Relaxed surfaces of Sn2Ca5Te8 (Immm)

Miller indices refer to the conventional cell with roughly a = 9.0 Å, b = 9.0 Å, c = 12.7 Å. A slab's termination, or an adsorbate's site, needn't be the most stable one. Unless it was free, the lattice is the bulk crystal's, which may come from another functional.

A (001) slab (10 Ca, 4 Sn and 16 Te atoms), relaxed in r2SCAN with the first 15 atoms held:
30
Lattice="8.9376 0 0 0 9.0268 0 0 0 24.7698" pbc="T T F"
Ca 4.469 0 10.884
Te 2.359 2.377 10.884
Te 6.579 2.377 10.884
Sn 0 4.513 10.884
Sn 4.469 4.513 10.884
Te 2.359 6.65 10.884
Te 6.579 6.65 10.884
Te 4.469 4.513 13.886
Te 4.469 0 14.07
Ca 2.234 2.257 14.072
Ca 6.703 2.257 14.072
Te 0 4.513 14.074
Ca 2.234 6.77 14.072
Ca 6.703 6.77 14.072
Te 0 0 14.258
Te 0 0 7.272
Te 4.469 0 7.647
Te 0 4.513 7.654
Ca 2.174 2.185 7.789
Ca 6.764 2.185 7.789
Te 4.469 4.513 7.809
Ca 2.174 6.841 7.789
Ca 6.764 6.841 7.789
Sn 0 0 17.028
Sn 4.469 0 17.124
Ca 0 4.513 17.171
Te 2.048 2.08 17.321
Te 6.89 2.08 17.321
Te 2.048 6.946 17.321
Te 6.89 6.946 17.321

A (110) slab (10 Ca, 4 Sn and 16 Te atoms), relaxed in r2SCAN with the first 15 atoms held:
30
Lattice="8.9995 0 0 -0.0343 8.9994 0 0 0 24.7232" pbc="T T F"
Te 8.941 8.976 10.517
Sn 2.219 2.228 10.689
Ca 6.719 2.228 10.689
Te 8.958 4.479 10.689
Ca 2.202 6.727 10.689
Ca 6.702 6.727 10.689
Te 4.445 8.975 10.689
Te 4.462 4.479 10.862
Te 2.319 2.327 13.869
Te 6.565 2.337 13.865
Sn 4.438 4.455 13.865
Ca 8.938 4.455 13.865
Te 2.312 6.573 13.865
Te 6.558 6.583 13.861
Ca 4.421 8.955 13.865
Te 6.928 2.032 7.397
Te 2.006 6.935 7.397
Te 6.873 6.899 7.449
Te 2.066 2.074 7.456
Ca 8.96 4.489 7.581
Ca 4.455 8.977 7.581
Sn 8.946 8.981 7.743
Ca 2.157 2.165 16.93
Ca 6.74 2.168 16.942
Te 4.409 4.426 16.859
Ca 2.142 6.749 16.942
Sn 6.806 6.832 16.9
Te 8.956 4.448 17.091
Te 4.414 8.973 17.091
Te 8.922 8.956 17.234

A (010) slab (15 Ca, 6 Sn and 24 Te atoms), relaxed in r2SCAN with the first 22 atoms held:
45
Lattice="8.9376 0 0 0 12.7514 0 0 0 28.5602" pbc="T T F"
Ca 0 0 12.023
Te 0 3.186 12.023
Te 4.469 3.374 12.023
Sn 0 6.376 12.023
Sn 4.469 6.376 12.023
Te 4.469 9.377 12.023
Te 0 9.566 12.023
Te 2.359 6.376 14.16
Te 6.579 6.376 14.16
Ca 2.234 3.188 14.28
Ca 6.703 3.188 14.28
Ca 2.234 9.564 14.28
Ca 6.703 9.564 14.28
Te 2.11 0 14.4
Te 6.827 0 14.4
Sn 0 0 16.537
Sn 4.469 0 16.537
Te 0 3.002 16.537
Te 4.469 3.19 16.537
Ca 4.469 6.376 16.537
Te 4.469 9.561 16.537
Te 0 9.75 16.537
Te 0 2.589 7.47
Te 0 10.163 7.47
Sn 0 0 8.434
Ca 2.112 3.195 9.821
Ca 6.826 3.195 9.821
Ca 2.112 9.556 9.821
Ca 6.826 9.556 9.821
Te 2.359 6.376 9.876
Te 6.578 6.376 9.876
Te 2.36 0 9.959
Te 6.578 0 9.959
Te 2.228 0 18.689
Te 6.709 0 18.689
Ca 2.09 3.272 18.765
Ca 6.847 3.272 18.765
Ca 2.09 9.479 18.765
Ca 6.847 9.479 18.765
Te 2.318 6.376 18.936
Te 6.62 6.376 18.936
Sn 0 6.376 20.737
Ca 0 0 20.782
Te 0 3.081 21.022
Te 0 9.67 21.022

A (112) slab (15 Ca, 6 Sn and 24 Te atoms), relaxed in r2SCAN with the first 22 atoms held:
45
Lattice="8.9995 0 0 0.089 12.7026 0 0 0 28.5232" pbc="T T F"
Ca 8.982 0.032 12.012
Te 9.006 3.207 12.011
Te 4.503 3.38 12.01
Sn 4.527 6.383 12.012
Ca 9.027 6.383 12.012
Te 4.551 9.386 12.015
Te 9.047 9.559 12.014
Te 2.401 6.398 14.131
Te 6.647 6.402 14.14
Ca 2.246 3.223 14.262
Sn 6.746 3.223 14.262
Ca 2.291 9.574 14.262
Ca 6.791 9.574 14.262
Te 2.092 0.048 14.394
Te 6.846 0.044 14.384
Ca 4.465 0.063 16.512
Sn 8.965 0.063 16.512
Te 8.989 3.066 16.515
Te 4.486 3.239 16.514
Ca 4.51 6.415 16.512
Te 4.534 9.59 16.51
Te 9.03 9.763 16.509
Te 8.949 2.577 7.437
Te 8.948 10.111 7.485
Sn 8.95 0.01 8.452
Ca 2.087 3.183 9.762
Ca 6.875 3.236 9.811
Sn 2.075 9.433 9.775
Ca 6.831 9.549 9.812
Te 2.383 6.33 9.877
Te 6.613 6.388 9.89
Te 2.32 0.021 9.952
Te 6.595 0.046 9.98
Te 1.769 6.372 18.25
Te 2.124 0.107 18.627
Te 6.692 0.05 18.687
Ca 2.092 3.309 18.738
Ca 6.838 3.347 18.71
Ca 6.759 9.424 18.688
Sn 1.942 9.286 18.798
Te 6.126 6.368 19.19
Ca 8.794 6.341 20.549
Ca 8.929 0.066 20.684
Te 8.973 3.208 21.034
Te 8.887 9.527 20.997
